Relaxed structures from a DFT study of SiH3(NEt2) adsorbed on bare Ir(111)

They can include metastable forms and reference structures, such as a clean host or a free molecule. Learned potentials proposed many of the starting structures, and made any amorphous part.

A slab (C4H13Ir64NSi), relaxed in vdW-DF2 with the first 32 atoms held:
83
Lattice="11.2731 0 0 -5.6365 9.7628 0 0 0 29.1088" pbc="T T F"
Ir 0 1.627 5.198
Ir 2.818 1.627 5.198
Ir 5.637 1.627 5.198
Ir 8.455 1.627 5.198
Ir -1.409 4.068 5.198
Ir 1.409 4.068 5.198
Ir 4.227 4.068 5.198
Ir 7.045 4.068 5.198
Ir -2.818 6.509 5.198
Ir 0 6.509 5.198
Ir 2.818 6.509 5.198
Ir 5.637 6.509 5.198
Ir -4.227 8.949 5.198
Ir -1.409 8.949 5.198
Ir 1.409 8.949 5.198
Ir 4.227 8.949 5.198
Ir 1.409 0.814 7.499
Ir 4.227 0.814 7.499
Ir 7.045 0.814 7.499
Ir 9.864 0.814 7.499
Ir 0 3.254 7.499
Ir 2.818 3.254 7.499
Ir 5.637 3.254 7.499
Ir 8.455 3.254 7.499
Ir -1.409 5.695 7.499
Ir 1.409 5.695 7.499
Ir 4.227 5.695 7.499
Ir 7.045 5.695 7.499
Ir -2.818 8.136 7.499
Ir 0 8.136 7.499
Ir 2.818 8.136 7.499
Ir 5.637 8.136 7.499
Ir 0.004 0.013 9.748
Ir 4.228 2.44 9.746
Ir -4.211 7.312 9.744
Ir 4.22 7.312 9.748
Ir 2.83 0.002 9.756
Ir 8.454 0.001 9.763
Ir 7.059 2.436 9.755
Ir -1.394 2.451 9.776
Ir 1.402 2.47 9.775
Ir -2.792 4.877 9.761
Ir 0 4.882 9.802
Ir 2.791 4.873 9.774
Ir 5.641 4.87 9.755
Ir -1.392 7.301 9.759
Ir 1.41 7.304 9.773
Ir 0.011 9.753 9.755
Ir 0.034 1.562 12.005
Ir 2.84 1.594 12.011
Ir 5.636 1.627 12.018
Ir 4.267 4.066 12.011
Ir 6.998 4.091 12.002
Ir -2.863 6.534 12.014
Ir 2.892 6.51 12.006
Ir 5.642 6.519 12.01
Ir -4.234 8.939 12.009
Ir 4.248 8.937 12.014
Ir -1.453 8.975 12.001
Ir 8.44 1.576 12.06
Ir 1.444 8.983 12.064
Ir -1.492 4.039 12.178
Ir -0.012 6.585 12.158
Ir 1.526 4.005 12.307
H 9.081 2.883 13.281
H 0.634 7.797 13.264
H 2.019 3.67 13.8
Si -0.071 4.905 13.828
N -0.116 4.932 15.534
H -2.14 5.537 15.524
H 1.973 6.823 15.704
H 1.871 4.334 15.917
H 9.105 3.091 16.03
C -1.419 5.123 16.234
C 1.1 4.947 16.391
C 1.646 6.366 16.641
C -1.973 3.814 16.825
H -1.286 5.876 17.019
H 0.884 7.011 17.086
H 0.852 4.46 17.339
H 2.501 6.328 17.321
H 8.363 4.008 17.354
H -1.27 3.367 17.531
